Relaxed structures: Bi2Te2Se on HfSSe

In the stack, the two sheets are strained by up to about 3% to share a cell.

The stack (Bi6Hf4S4Se7Te6), relaxed in r2SCAN+rVV10:
27
Lattice="7.4025 0 0 -3.7013 6.4108 0 0 0 27.7552" pbc="T T F"
S -0.001 2.138 7.006
S 3.701 2.136 7.007
S -1.849 5.342 7.007
S 1.85 5.342 7.007
Hf 0 0 8.387
Hf 3.701 0 8.385
Hf -1.85 3.205 8.385
Hf 1.851 3.206 8.386
Se 1.848 1.071 9.985
Se 5.55 1.066 9.988
Se 0.001 4.274 9.994
Se 3.706 4.273 9.979
Te 2.781 0.166 13.503
Te -0.921 2.31 13.501
Te 2.771 4.446 13.507
Bi 0.31 0.171 15.272
Bi 4.012 2.306 15.273
Bi 0.31 4.444 15.271
Se 5.245 0.172 17.132
Se 1.545 2.306 17.132
Se -2.158 4.443 17.132
Bi 2.777 0.17 18.993
Bi -0.924 2.307 18.994
Bi 2.778 4.444 18.993
Te 0.31 0.17 20.759
Te 4.011 2.307 20.759
Te 0.31 4.444 20.759
